Relaxed surfaces of Ba3Al12Se20 (Pmn21)

Miller indices refer to the conventional cell with roughly a = 15.4 Å, b = 19.5 Å, c = 6.2 Å. A slab's termination, or an adsorbate's site, needn't be the most stable one. Unless it was free, the lattice is the bulk crystal's, which may come from another functional.

A (010) slab with NH3 added as an adsorbate (24 Al, 6 Ba, 3 H, 1 N and 40 Se atoms), relaxed in r2SCAN with the first 53 atoms held:
74
Lattice="6.2163 0 0 0 15.4493 0 0 0 33.1381" pbc="T T F"
Se 3.038 3.424 6.344
Se 3.038 12.025 6.344
Al 0.913 3.604 7.167
Al 0.913 11.846 7.167
Ba 3.38 7.725 7.355
Se 0.187 5.886 7.485
Se 0.187 9.564 7.485
Al 3.673 1.373 7.571
Se 6.098 1.64 7.621
Se 6.098 13.809 7.621
Al 3.673 14.076 7.571
Al 0.626 5.878 9.85
Al 0.626 9.572 9.85
Se 3.057 1.698 9.94
Se 3.057 13.751 9.94
Se 3 5.936 10.014
Se 3 9.513 10.014
Al 3.633 3.797 10.778
Al 3.633 11.652 10.778
Se 6.081 3.795 10.855
Se 6.081 11.654 10.855
Ba 6.052 0 11.069
Se 6.089 7.725 11.119
Se 2.985 0 12.997
Se 2.978 3.924 13.13
Ba 2.93 7.725 13.052
Se 2.978 11.525 13.13
Al 0.538 3.886 13.206
Al 0.538 11.563 13.206
Se 6.116 1.802 14.063
Se 6.116 13.647 14.063
Al 3.745 1.871 14.218
Se 6.164 5.95 14.153
Se 6.164 9.499 14.153
Al 3.745 13.579 14.218
Al 0.637 5.854 16.42
Al 0.637 9.595 16.42
Se 3.055 1.774 16.485
Se 3.055 13.675 16.485
Se 3.007 5.923 16.576
Se 3.007 9.527 16.576
Al 3.646 3.838 17.432
Al 3.646 11.611 17.432
Se 6.086 3.801 17.508
Se 6.086 11.649 17.508
Ba 6.038 0 17.586
Se 6.093 7.725 17.642
Se 2.981 0 19.519
Ba 2.944 7.725 19.569
Se 2.973 3.93 19.783
Se 2.973 11.519 19.783
Al 0.525 3.927 19.86
Al 0.525 11.522 19.86
Se 6.141 13.728 20.416
Se 6.099 1.781 20.554
Se 6.121 5.997 20.715
Al 3.722 1.855 20.808
Al 3.772 13.588 20.778
Se 5.705 9.811 21.083
Se 2.847 9.152 22.693
Se 2.984 5.816 22.938
Al 4.361 10.887 23.042
Al 0.584 6.16 23.071
Se 3.566 13.256 23.103
Ba 0.359 15.357 23.13
Se 3.326 1.619 23.162
Al 0.565 8.846 23.306
Al 3.813 3.91 23.888
Se 6.106 4.127 24.313
Se 5.941 10.591 24.725
H 1.937 3.855 25.58
N 2.96 3.87 25.692
H 3.203 4.745 26.151
H 3.236 3.109 26.304

A (010) slab with NH3 added as an adsorbate (24 Al, 6 Ba, 3 H, 1 N and 40 Se atoms), relaxed in r2SCAN with the first 53 atoms held:
74
Lattice="6.2163 0 0 0 15.4493 0 0 0 33.1381" pbc="T T F"
Se 3.038 3.424 6.344
Se 3.038 12.025 6.344
Al 0.913 3.604 7.167
Al 0.913 11.846 7.167
Ba 3.38 7.725 7.355
Se 0.187 5.886 7.485
Se 0.187 9.564 7.485
Al 3.673 1.373 7.571
Se 6.098 1.64 7.621
Se 6.098 13.809 7.621
Al 3.673 14.076 7.571
Al 0.626 5.878 9.85
Al 0.626 9.572 9.85
Se 3.057 1.698 9.94
Se 3.057 13.751 9.94
Se 3 5.936 10.014
Se 3 9.513 10.014
Al 3.633 3.797 10.778
Al 3.633 11.652 10.778
Se 6.081 3.795 10.855
Se 6.081 11.654 10.855
Ba 6.052 0 11.069
Se 6.089 7.725 11.119
Se 2.985 0 12.997
Se 2.978 3.924 13.13
Ba 2.93 7.725 13.052
Se 2.978 11.525 13.13
Al 0.538 3.886 13.206
Al 0.538 11.563 13.206
Se 6.116 1.802 14.063
Se 6.116 13.647 14.063
Al 3.745 1.871 14.218
Se 6.164 5.95 14.153
Se 6.164 9.499 14.153
Al 3.745 13.579 14.218
Al 0.637 5.854 16.42
Al 0.637 9.595 16.42
Se 3.055 1.774 16.485
Se 3.055 13.675 16.485
Se 3.007 5.923 16.576
Se 3.007 9.527 16.576
Al 3.646 3.838 17.432
Al 3.646 11.611 17.432
Se 6.086 3.801 17.508
Se 6.086 11.649 17.508
Ba 6.038 0 17.586
Se 6.093 7.725 17.642
Se 2.981 0 19.519
Ba 2.944 7.725 19.569
Se 2.973 3.93 19.783
Se 2.973 11.519 19.783
Al 0.525 3.927 19.86
Al 0.525 11.522 19.86
Se 6.172 1.697 20.408
Se 6.117 13.672 20.533
Al 3.812 1.898 20.805
Al 3.743 13.615 20.753
Se 0.046 9.488 20.89
Se 5.72 5.678 20.983
Se 2.652 6.269 22.525
Al 4.493 4.854 22.95
Se 3.759 2.386 23.125
Se 3.344 13.903 23.115
Ba 0.243 0.033 23.178
Al 0.737 9.539 23.255
Se 3.187 9.715 23.4
Al 4.168 11.729 23.658
Al 0.945 7.01 24.059
Se 0.145 11.728 24.311
Se 5.726 5.283 24.914
H 2.777 8.01 25.467
N 2.206 7.18 25.641
H 2.853 6.392 25.67
H 1.767 7.269 26.552

A (010) slab with NH3 added as an adsorbate (24 Al, 6 Ba, 3 H, 1 N and 40 Se atoms), relaxed in r2SCAN with the first 53 atoms held:
74
Lattice="6.2163 0 0 0 15.4493 0 0 0 33.1381" pbc="T T F"
Se 3.038 3.424 6.344
Se 3.038 12.025 6.344
Al 0.913 3.604 7.167
Al 0.913 11.846 7.167
Ba 3.38 7.725 7.355
Se 0.187 5.886 7.485
Se 0.187 9.564 7.485
Al 3.673 1.373 7.571
Se 6.098 1.64 7.621
Se 6.098 13.809 7.621
Al 3.673 14.076 7.571
Al 0.626 5.878 9.85
Al 0.626 9.572 9.85
Se 3.057 1.698 9.94
Se 3.057 13.751 9.94
Se 3 5.936 10.014
Se 3 9.513 10.014
Al 3.633 3.797 10.778
Al 3.633 11.652 10.778
Se 6.081 3.795 10.855
Se 6.081 11.654 10.855
Ba 6.052 0 11.069
Se 6.089 7.725 11.119
Se 2.985 0 12.997
Se 2.978 3.924 13.13
Ba 2.93 7.725 13.052
Se 2.978 11.525 13.13
Al 0.538 3.886 13.206
Al 0.538 11.563 13.206
Se 6.116 1.802 14.063
Se 6.116 13.647 14.063
Al 3.745 1.871 14.218
Se 6.164 5.95 14.153
Se 6.164 9.499 14.153
Al 3.745 13.579 14.218
Al 0.637 5.854 16.42
Al 0.637 9.595 16.42
Se 3.055 1.774 16.485
Se 3.055 13.675 16.485
Se 3.007 5.923 16.576
Se 3.007 9.527 16.576
Al 3.646 3.838 17.432
Al 3.646 11.611 17.432
Se 6.086 3.801 17.508
Se 6.086 11.649 17.508
Ba 6.038 0 17.586
Se 6.093 7.725 17.642
Se 2.981 0 19.519
Ba 2.944 7.725 19.569
Se 2.973 3.93 19.783
Se 2.973 11.519 19.783
Al 0.525 3.927 19.86
Al 0.525 11.522 19.86
Se 6.209 13.845 20.544
Se 6.108 1.825 20.577
Al 3.736 1.826 20.748
Al 3.876 13.541 20.736
Se 0.021 6.057 20.846
Se 3.242 1.898 23.109
Al 0.764 5.819 23.086
Se 0.366 10.761 23.059
Se 3.452 13.542 23.151
Ba 0.293 0.117 23.32
Se 3.108 6.148 23.257
Al 4.09 4.054 23.413
H 0.308 8.349 23.597
N 0.109 7.427 24.027
H 5.311 7.402 24.152
Se 6.207 3.966 24.332
Al 1.865 11.955 24.438
Al 5.067 11.98 24.425
H 0.511 7.479 24.961
Se 3.48 10.758 25.619
Se 0.367 13.393 25.643

A (010) slab (24 Al, 6 Ba and 40 Se atoms), relaxed in r2SCAN with the first 53 atoms held:
70
Lattice="6.2163 0 0 0 15.4493 0 0 0 33.1381" pbc="T T F"
Se 3.038 3.424 6.344
Se 3.038 12.025 6.344
Al 0.913 3.604 7.167
Al 0.913 11.846 7.167
Ba 3.38 7.725 7.355
Se 0.187 5.886 7.485
Se 0.187 9.564 7.485
Al 3.673 1.373 7.571
Se 6.098 1.64 7.621
Se 6.098 13.809 7.621
Al 3.673 14.076 7.571
Al 0.626 5.878 9.85
Al 0.626 9.572 9.85
Se 3.057 1.698 9.94
Se 3.057 13.751 9.94
Se 3 5.936 10.014
Se 3 9.513 10.014
Al 3.633 3.797 10.778
Al 3.633 11.652 10.778
Se 6.081 3.795 10.855
Se 6.081 11.654 10.855
Ba 6.052 0 11.069
Se 6.089 7.725 11.119
Se 2.985 0 12.997
Se 2.978 3.924 13.13
Ba 2.93 7.725 13.052
Se 2.978 11.525 13.13
Al 0.538 3.886 13.206
Al 0.538 11.563 13.206
Se 6.116 1.802 14.063
Se 6.116 13.647 14.063
Al 3.745 1.871 14.218
Se 6.164 5.95 14.153
Se 6.164 9.499 14.153
Al 3.745 13.579 14.218
Al 0.637 5.854 16.42
Al 0.637 9.595 16.42
Se 3.055 1.774 16.485
Se 3.055 13.675 16.485
Se 3.007 5.923 16.576
Se 3.007 9.527 16.576
Al 3.646 3.838 17.432
Al 3.646 11.611 17.432
Se 6.086 3.801 17.508
Se 6.086 11.649 17.508
Ba 6.038 0 17.586
Se 6.093 7.725 17.642
Se 2.981 0 19.519
Ba 2.944 7.725 19.569
Se 2.973 3.93 19.783
Se 2.973 11.519 19.783
Al 0.525 3.927 19.86
Al 0.525 11.522 19.86
Se 6.151 13.732 20.441
Se 6.104 1.773 20.529
Al 3.729 1.842 20.774
Se 6.188 5.996 20.752
Al 3.779 13.583 20.791
Se 5.7 9.797 21.073
Se 2.806 9.153 22.629
Al 4.36 10.851 23.04
Se 3.296 1.633 23.125
Al 0.605 6.111 23.134
Se 3.573 13.235 23.111
Ba 0.242 0.007 23.212
Se 3.027 5.886 23.285
Al 0.547 8.804 23.329
Al 4.015 3.884 23.591
Se 6.215 3.959 24.212
Se 5.9 10.524 24.744
